Relaxed point defects in TeF4 (P212121)

Each is one defect in a periodic cell, named by the atoms that it adds and removes. Nearby atoms may have rearranged, and its site needn't be the most stable one. Unless it was free, the lattice is the bulk crystal's, which may come from another functional.

One interstitial Cl atom (ClF64Te16, charge -1), loosely relaxed in r2SCAN+rVV10:
81
Lattice="0 6.4432 -8.9734 0 6.4432 8.9734 9.789 6.4432 0" pbc="T T T"
Te 4.286 9.495 -7.885
F 1.709 6.588 -7.199
F 5.425 10.88 -6.702
F 9.259 14.068 -6.726
F 8.005 9.949 -6.354
F 3.408 9.425 -6.239
Te 0.739 6.377 -5.639
F 6.307 8.082 -5.202
F 1.46 8.05 -5.113
F 7.434 12.164 -5.078
F 2.392 5.65 -4.986
F 9.677 10.399 -4.092
F 4.835 10.291 -3.951
F 8.924 14.357 -3.853
F 3.929 7.798 -3.848
Te 3.154 9.481 -3.452
Te 8.029 9.683 -3.441
F 0.812 6.09 -2.773
F 5.715 12.649 -2.835
F 5.552 6.269 -2.697
F 2.423 11.271 -2.402
F 7.964 11.706 -2.381
F 1.834 8.341 -2.29
F 6.795 8.423 -2.33
F 6.877 14.804 -2.309
F 3.079 5.314 -2.145
F 8.993 9.458 -1.866
F 4.037 9.39 -1.804
F 9.1 15.907 -1.845
Te 6.588 6.426 -1.167
Te 6.67 12.867 -1.233
Te 1.633 6.424 -1.131
F 5.956 11.163 -0.799
F 9.689 13.563 -0.682
F 0.973 4.733 -0.624
F 5.015 13.609 -0.632
F 5.085 7.379 -0.489
F 0.171 1.045 -0.403
F 5.7 4.972 -0.379
F 1.067 11.398 -0.274
F 2.734 2.198 0.431
F 7.364 15.4 0.402
F 2.58 8.939 0.512
F 7.447 8.866 0.451
F 3.6 11.348 0.495
F 8.353 11.275 0.543
F 8.32 17.814 0.551
F 3.347 4.633 0.717
Te 4.259 9.681 1.041
Te 9.101 9.634 1.113
Te 9.022 16.124 1.073
F 1.429 6.681 1.505
F 6.671 6.638 1.677
F 6.819 13.024 1.78
F 4.506 13.789 2.016
F 5.632 10.884 2.122
F 0.506 4.387 2.228
F 4.473 7.69 2.212
F 9.125 14.258 2.182
F 0.516 10.812 2.264
F 8.094 9.831 2.679
F 3.389 9.981 2.66
Te 5.756 6.444 3.289
Te 0.764 6.618 3.294
Te 5.747 12.77 3.288
F 1.528 8.324 3.414
Cl 2.83 5.565 3.649
F 6.465 8.12 3.812
F 7.412 12.143 4.053
F 9.782 10.414 4.923
F 5.085 10.407 4.961
F 8.75 14.47 4.971
F 3.903 8.067 5.205
F 1.321 6.983 5.496
Te 8.143 9.602 5.526
Te 3.333 9.819 5.647
F 1.996 9.029 6.842
F 7.378 11.209 6.779
F 9.558 12.27 6.823
F 4.365 9.602 7.201
Te 1.395 6.415 7.522

One interstitial Cl atom (ClF64Te16, charge +1), loosely relaxed in r2SCAN+rVV10:
81
Lattice="0 6.4432 -8.9734 0 6.4432 8.9734 9.789 6.4432 0" pbc="T T T"
Te 4.047 9.704 -7.734
F 1.813 6.645 -7.127
F 5.472 10.759 -6.655
F 9.364 14.124 -6.643
F 8.169 9.955 -6.277
F 3.265 9.797 -6.031
Te 0.836 6.366 -5.588
F 6.364 8.145 -5.173
F 2.471 5.508 -4.973
F 1.657 7.971 -4.973
F 7.349 12.124 -4.931
F 9.788 10.325 -3.91
F 4.756 10.515 -3.924
F 8.965 14.42 -3.898
F 4.066 8.068 -3.633
Te 3.122 9.648 -3.43
Te 8.084 9.618 -3.367
F 2.061 12.018 -2.952
F 0.839 6.21 -2.817
F 5.519 6.261 -2.744
F 5.791 12.761 -2.629
F 3.076 5.273 -2.349
F 6.753 8.409 -2.291
F 6.993 14.898 -2.296
F 1.956 8.415 -2.237
F 7.971 11.541 -2.24
F 9.193 15.987 -1.869
F 8.979 9.302 -1.747
F 3.769 10.028 -1.716
Te 1.717 6.434 -1.185
Te 6.475 6.415 -1.163
Te 6.89 12.95 -1.13
F 1.03 4.729 -0.755
F 0.03 7.167 -0.671
F 1.143 11.195 -0.656
Cl 3.286 13.232 -0.681
F 4.936 7.379 -0.561
F 5.581 4.91 -0.475
F 5.945 11.455 -0.479
F 5.505 14.037 -0.385
F 0.229 0.782 -0.183
F 7.506 15.42 0.446
F 8.491 17.778 0.531
F 7.446 8.856 0.586
F 8.404 11.29 0.627
F 2.683 8.897 0.683
F 2.275 2.695 0.771
F 3.371 4.997 0.928
F 3.559 11.231 1.082
Te 9.133 16.101 1.134
Te 9.113 9.616 1.161
Te 4.342 9.561 1.343
F 1.471 6.726 1.479
F 6.647 6.513 1.776
F 6.655 13.028 1.754
F 0.635 4.446 2.197
F 4.393 7.475 2.185
F 4.393 14.09 2.203
F 9.104 14.094 2.188
F 0.652 10.901 2.257
F 5.649 10.783 2.468
F 8.205 9.881 2.768
F 3.476 9.632 3.019
Te 0.73 6.455 3.172
Te 5.695 12.882 3.332
Te 5.686 6.346 3.37
F 2.487 5.84 3.578
F 1.396 8.163 3.642
F 6.334 8.069 3.823
F 7.34 12.21 4.051
F 0.051 4.031 4.91
F 8.783 14.403 5.031
F 3.819 8.07 5.203
F 4.855 10.432 5.165
Te 8.196 9.647 5.525
Te 3.155 9.805 5.552
F 1.35 8.018 6.518
F 9.493 12.535 6.634
F 7.419 11.293 6.798
F 3.699 9.447 7.302
Te 1.282 6.419 7.504

One interstitial Cl atom (ClF64Te16, atomic moments summing to 0.9 μB), loosely relaxed in r2SCAN+rVV10:
81
Lattice="0 6.4432 -8.9734 0 6.4432 8.9734 9.789 6.4432 0" pbc="T T T"
Te 4.025 9.699 -7.727
F 1.724 6.74 -7.074
F 5.507 10.685 -6.672
F 9.247 14.067 -6.683
F 8.225 9.968 -6.245
F 3.292 9.806 -6.007
Te 0.777 6.406 -5.529
F 6.354 8.13 -5.143
F 2.435 5.63 -4.931
F 1.498 8.054 -4.923
F 7.3 12.121 -4.93
F 4.893 10.408 -3.871
F 9.682 10.464 -3.918
F 8.699 14.389 -3.917
F 4.011 7.987 -3.618
Te 8.017 9.695 -3.36
Te 3.215 9.655 -3.301
F 0.843 6.312 -2.776
F 5.688 6.16 -2.742
F 2.827 11.889 -2.718
F 5.734 12.894 -2.592
F 6.726 8.409 -2.283
F 7.884 11.608 -2.26
F 6.872 15.069 -2.26
F 3.066 5.304 -2.244
F 1.956 8.498 -2.125
F 9.161 15.898 -1.896
F 8.923 9.409 -1.751
F 4.035 9.762 -1.626
Te 6.601 6.442 -1.143
Te 1.726 6.468 -1.133
Te 6.875 13.072 -1.123
F 1.091 11.225 -0.94
F 0.992 4.78 -0.733
F 9.703 7.089 -0.654
F 5.872 4.801 -0.562
F 0.036 7.208 -0.601
F 4.941 7.222 -0.568
F 5.911 11.603 -0.446
Cl 3.265 13.377 -0.309
F 5.589 14.197 -0.3
F 7.601 15.487 0.444
F 7.305 8.83 0.526
F 8.349 11.239 0.615
F 8.562 17.843 0.635
F 2.609 8.686 0.688
F 2.208 2.893 0.804
F 3.531 5.04 0.9
F 3.348 11.041 0.91
Te 9.008 9.531 1.124
Te 9.214 16.156 1.168
Te 4.234 9.466 1.33
F 1.435 6.526 1.535
F 6.556 6.505 1.791
F 6.644 13.036 1.79
F 9.116 14.149 2.142
F 0.498 4.254 2.218
F 4.266 7.365 2.239
F 0.718 10.917 2.333
F 4.375 14.014 2.29
F 5.471 10.833 2.357
F 8.043 9.786 2.709
F 3.369 9.589 2.986
Te 0.573 6.358 3.191
Te 5.61 6.293 3.386
Te 5.688 12.866 3.373
F 2.25 5.648 3.728
F 1.338 8.004 3.692
F 6.188 8.033 3.828
F 7.377 12.174 4.006
F 0.042 3.827 4.826
F 8.758 14.506 5.033
F 4.874 10.356 5.144
F 3.762 8.021 5.218
Te 8.142 9.694 5.531
Te 3.15 9.755 5.633
F 0.371 6.136 5.755
F 1.588 8.528 6.555
F 7.894 11.607 6.778
Te 1.451 6.49 7.314
F 3.885 9.479 7.32
